Relaxed structures from a DFT study of the gas-phase reaction HfI4 + Si(OH)3(Si(OH)3) → Hf(Si(OH)3)I3 + SiI(OH)3; second reactant: a molecular model of an oxygen vacancy, surface modeled: silica

They can include metastable forms and fragments. Learned potentials proposed many of the starting structures.

A free molecule (3 H, 1 Hf, 3 I, 3 O and 1 Si atoms, singlet), relaxed in ωB97X-D3(BJ):
11
pbc="F F F"
Hf 1.158 -0.909 0.859
I 3.351 -0.248 -0.481
I 0.842 -3.591 0.813
I 1.281 -0.238 3.421
O -0.407 1.683 -1.548
H 0.464 1.718 -1.959
Si -0.509 0.855 -0.125
O -1.983 1.26 0.464
H -2.513 1.861 -0.072
O -0.555 -0.871 -0.471
H -1.128 -1.52 -0.901

A free molecule (3 H, 1 I, 3 O and 1 Si atoms, singlet), relaxed in ωB97X-D3(BJ):
8
pbc="F F F"
O 0.014 -0.529 1.546
H -0.762 -0.347 2.084
Si 0.006 -0.026 0.001
O 1.468 -0.273 -0.662
H 2.208 0.244 -0.329
O -1.12 -0.846 -0.834
H -1.299 -0.572 -1.739
I -0.514 2.35 -0.067

The reactants' complex (6 H, 1 Hf, 4 I, 6 O and 2 Si atoms, singlet), relaxed in ωB97X-D3(BJ):
19
pbc="F F F"
Hf 1.007 -1.802 0.886
I 1.474 -2.517 3.413
I 1.116 -4.172 -0.378
I -1.781 -1.716 1.258
I 3.532 -0.909 0.308
O -0.169 1.155 -2.732
H 0.489 1.837 -2.559
Si -0.693 0.271 -1.47
O 0.415 -0.987 -1.179
H 0.64 -1.592 -1.9
O -2.119 -0.329 -1.949
H -2.529 -0.96 -1.343
Si -0.43 1.387 0.544
O 0.358 2.78 0.201
H 0.173 3.563 0.732
O -1.661 1.755 1.533
H -2.161 1.013 1.899
O 0.729 0.409 1.329
H 1.61 0.813 1.407
